Relaxed structures from a DFT study of these cases:
- solid Ni(C13H15)2 (C13H15 has SMILES CC(C)(C)[c-]1ccc2ccccc21); molecular crystal, 2 formula units per primitive cell
- gaseous Ni(C13H15)2 (C13H15 has SMILES CC(C)(C)[c-]1ccc2ccccc21); 2 formula units per primitive cell

They can include metastable forms, forms that only their symmetry keeps from distorting, and reference structures, such as a clean host or a free molecule. Many lattices were held, and may come from another functional.

The crystal (Ni(C13H15)2), relaxed in rev-vdW-DF2 with the lattice free:
{"group": "P-1", "cell": {"a": 9.678, "b": 10.875, "c": 11.09, "alpha": 68.4, "beta": 67.41, "gamma": 85.27}, "sites": [["C", "2i", 0.0372, 0.6671, 0.522], ["C", "2i", 0.0595, 0.0649, 0.3166], ["C", "2i", 0.0614, 0.5608, 0.634], ["C", "2i", 0.0861, 0.0341, 0.0961], ["C", "2i", 0.0876, 0.4999, 0.2603], ["C", "2i", 0.1164, 0.3438, 0.4588], ["C", "2i", 0.1348, 0.5986, 0.1259], ["C", "2i", 0.1665, 0.0877, 0.164], ["C", "2i", 0.1868, 0.5853, 0.7831], ["C", "2i", 0.1971, 0.4399, 0.3184], ["C", "2i", 0.2027, 0.2376, 0.0816], ["C", "2i", 0.207, 0.5436, 0.6584], ["C", "2i", 0.2512, 0.3996, 0.6918], ["C", "2i", 0.2883, 0.6352, 0.0499], ["C", "2i", 0.3056, 0.0133, 0.1691], ["C", "2i", 0.3303, 0.8836, 0.1623], ["C", "2i", 0.3355, 0.6317, 0.5278], ["C", "2i", 0.3497, 0.4789, 0.2422], ["C", "2i", 0.3668, 0.9699, 0.6675], ["C", "2i", 0.3765, 0.0686, 0.7172], ["C", "2i", 0.3944, 0.5761, 0.1072], ["C", "2i", 0.4092, 0.0379, 0.2278], ["C", "2i", 0.4221, 0.1365, 0.2765], ["C", "2i", 0.4667, 0.8431, 0.182], ["C", "2i", 0.4673, 0.8695, 0.6695], ["C", "2i", 0.4902, 0.067, 0.7662], ["H", "2i", 0.0121, 0.9087, 0.9106], ["H", "2i", 0.0269, 0.9585, 0.3774], ["H", "2i", 0.0433, 0.8827, 0.6821], ["H", "2i", 0.0446, 0.9293, 0.1581], ["H", "2i", 0.0547, 0.6472, 0.0788], ["H", "2i", 0.0973, 0.5237, 0.8805], ["H", "2i", 0.098, 0.2872, 0.0844], ["H", "2i", 0.1116, 0.102, 0.3702], ["H", "2i", 0.1229, 0.7401, 0.4338], ["H", "2i", 0.1592, 0.6897, 0.7608], ["H", "2i", 0.1596, 0.3282, 0.777], ["H", "2i", 0.1612, 0.0414, 0.9893], ["H", "2i", 0.1687, 0.2754, 0.5263], ["H", "2i", 0.2584, 0.2843, 0.1253], ["H", "2i", 0.2618, 0.8275, 0.1394], ["H", "2i", 0.2752, 0.2571, 0.9713], ["H", "2i", 0.2821, 0.9727, 0.6239], ["H", "2i", 0.2847, 0.3736, 0.5979], ["H", "2i", 0.2915, 0.5748, 0.8026], ["H", "2i", 0.2986, 0.1473, 0.7148], ["H", "2i", 0.3175, 0.7381, 0.5044], ["H", "2i", 0.326, 0.7115, 0.9446], ["H", "2i", 0.3469, 0.2171, 0.2748], ["H", "2i", 0.3481, 0.3885, 0.7231], ["H", "2i", 0.3484, 0.6094, 0.4349], ["H", "2i", 0.4328, 0.433, 0.2868], ["H", "2i", 0.4421, 0.6138, 0.5439], ["H", "2i", 0.4598, 0.7951, 0.6273], ["H", "2i", 0.4866, 0.3946, 0.9551], ["H", "2i", 0.4871, 0.2518, 0.8163], ["Ni", "1d", 0.5, 0, 0], ["Ni", "1g", 0, 0.5, 0.5]]}

A free molecule (26 C, 30 H and 1 Ni atoms), relaxed in rev-vdW-DF2:
57
pbc="F F F"
H -2.219 3.969 -2.793
H 2.219 -3.969 2.793
H -4.173 2.807 -1.807
H 4.173 -2.807 1.807
H -0.013 2.809 -2.968
H 0.013 -2.809 2.968
H -3.997 0.487 -0.982
H 3.997 -0.487 0.982
H -3.9 -2.668 0.764
H -3.668 -0.917 0.531
H -2.485 -1.852 1.473
H -3.972 -1.648 -2.045
H -2.744 -2.716 -2.765
H -3.927 -3.376 -1.601
H -2.155 -4.267 -0.022
H -0.723 -3.272 0.357
H -1.014 -3.836 -1.314
H 3.9 2.668 -0.764
H 3.668 0.917 -0.531
H 2.485 1.852 -1.473
H 3.972 1.648 2.045
H 3.927 3.376 1.601
H 2.744 2.716 2.765
H 2.155 4.267 0.022
H 0.723 3.272 -0.357
H 1.014 3.836 1.314
H 1.356 0.266 -2.438
H -1.356 -0.266 2.438
H 0.488 -2.118 -1.563
H -0.488 2.118 1.563
C -2.111 2.945 -2.43
C 2.111 -2.945 2.43
C -3.215 2.287 -1.873
C 3.215 -2.287 1.873
C -0.876 2.297 -2.536
C 0.876 -2.297 2.536
C -3.118 0.97 -1.41
C 3.118 -0.97 1.41
C -0.767 0.979 -2.084
C 0.767 -0.979 2.084
C -1.894 0.297 -1.512
C 1.894 -0.297 1.512
C -3.146 -1.882 0.595
C -3.305 -2.498 -1.842
C -1.501 -3.464 -0.399
C 3.146 1.882 -0.595
C 3.305 2.498 1.842
C 1.501 3.464 0.399
C -2.336 -2.203 -0.674
C 2.336 2.203 0.674
C 0.372 0.072 -2.017
C -0.372 -0.072 2.017
C -0.099 -1.202 -1.585
C 0.099 1.202 1.585
C -1.441 -1.049 -1.101
C 1.441 1.049 1.101
Ni 0 0 0
